Relaxed structures: F-43m ZnS(110) on P-43m Cu3NbS4(110)

2 cells of ZnS(110) on 1 of Cu3NbS4(110), with [001] along [001]; the film is strained by +1.4% and +1.4% in the plane and −1.0% along its normal. The learned potential PET-MAD placed the film on the substrate, for up to three pairs of terminations. DFT then relaxed up to 6 Å on each side of the interface, with the rest of the substrate held and the rest of the film rigid, and the same atoms of each slab alone.

The interface (15 Cu, 5 Nb, 40 S and 20 Zn atoms), relaxed in r2SCAN+rVV10:
80
Lattice="5.4478 0 0 0 7.7043 0 0 0 51.2" pbc="T T F"
S 4.175 4.192 6.565
Cu 2.966 5.982 7.005
Nb 2.737 3.847 8.387
S 1.358 2.036 8.455
Cu 0.012 3.936 8.49
S 1.399 5.806 8.562
S 4.035 3.815 10.307
S 4.059 0.001 10.425
Cu 2.665 1.929 10.358
Cu 2.767 5.737 10.414
Cu 0 0 12.307
Nb 2.724 0 12.307
S 1.389 1.887 12.307
S 1.389 5.817 12.307
S 4.059 0 14.194
Cu 2.724 1.926 14.233
Cu 2.724 5.778 14.233
S 4.059 3.852 14.272
S 1.389 1.965 16.159
Cu 0 3.852 16.159
Nb 2.724 3.852 16.159
S 1.389 5.74 16.159
S 4.059 3.852 18.047
S 4.059 0 18.124
Cu 2.724 1.926 18.085
Cu 2.724 5.778 18.085
Cu 0 0 20.011
Nb 2.724 0 20.011
S 1.389 1.887 20.011
S 1.389 5.817 20.011
S 4.059 0.005 21.897
Cu 2.696 1.948 21.935
Cu 2.76 5.745 21.919
S 4.061 3.841 21.979
S 1.386 2.03 23.822
Cu 0.043 3.92 23.791
S 1.422 5.754 23.801
Nb 2.766 3.844 23.907
S 4.157 4.186 25.756
Cu 2.445 5.669 25.823
S 1.432 2.321 27.513
S 1.323 6.17 27.64
Zn 0.082 4.151 27.729
Zn 0.309 0.475 28.027
Zn 2.678 2.346 29.441
S 4.03 0.395 29.508
S 4.059 4.232 29.52
Zn 2.733 6.137 29.495
Zn 5.433 0.393 31.401
S 1.334 2.31 31.379
Zn 5.446 4.234 31.398
S 1.33 6.169 31.381
S 4.047 0.387 33.266
Zn 2.706 2.313 33.266
S 4.047 4.239 33.266
Zn 2.706 6.165 33.266
Zn 5.43 0.387 35.147
S 1.323 2.313 35.146
Zn 5.43 4.239 35.147
S 1.323 6.165 35.146
S 4.047 0.387 37.027
Zn 2.706 2.313 37.027
S 4.047 4.239 37.027
Zn 2.706 6.165 37.027
Zn 5.43 0.387 38.908
S 1.323 2.313 38.907
Zn 5.43 4.239 38.908
S 1.323 6.165 38.907
S 4.061 0.394 40.803
Zn 2.713 2.32 40.763
S 4.061 4.246 40.803
Zn 2.713 6.173 40.763
Zn 5.428 0.399 42.742
S 1.321 2.325 42.655
Zn 5.428 4.252 42.742
S 1.321 6.178 42.655
Zn 3.085 2.328 44.097
Zn 3.085 6.18 44.097
S 4.123 0.401 44.645
S 4.123 4.253 44.645

The strained slab of F-43m ZnS(110) alone (20 S and 20 Zn atoms), relaxed in r2SCAN+rVV10:
40
Lattice="5.4478 0 0 0 7.7043 0 0 0 30.24" pbc="T T F"
S 1.401 2.324 6.561
S 1.4 6.176 6.56
Zn 0.364 0.399 7.108
Zn 0.364 4.25 7.108
Zn 2.707 2.32 8.466
Zn 2.707 6.172 8.465
S 4.047 0.393 8.554
S 4.047 4.246 8.555
Zn 5.442 0.39 10.444
S 1.341 2.315 10.406
Zn 5.442 4.241 10.444
S 1.341 6.167 10.406
S 4.048 0.382 12.3
Zn 2.707 2.308 12.301
S 4.048 4.234 12.3
Zn 2.707 6.16 12.301
Zn 5.431 0.382 14.181
S 1.324 2.308 14.181
Zn 5.431 4.234 14.181
S 1.324 6.16 14.181
S 4.048 0.382 16.061
Zn 2.707 2.308 16.062
S 4.048 4.234 16.061
Zn 2.707 6.16 16.062
Zn 5.431 0.382 17.942
S 1.324 2.308 17.942
Zn 5.431 4.234 17.942
S 1.324 6.16 17.942
S 4.061 0.389 19.838
Zn 2.713 2.316 19.797
S 4.061 4.241 19.838
Zn 2.713 6.168 19.797
S 1.321 2.32 21.69
S 1.321 6.173 21.69
Zn 5.428 0.395 21.776
Zn 5.428 4.247 21.776
Zn 3.085 2.323 23.132
Zn 3.085 6.175 23.132
S 4.124 0.396 23.68
S 4.124 4.248 23.68
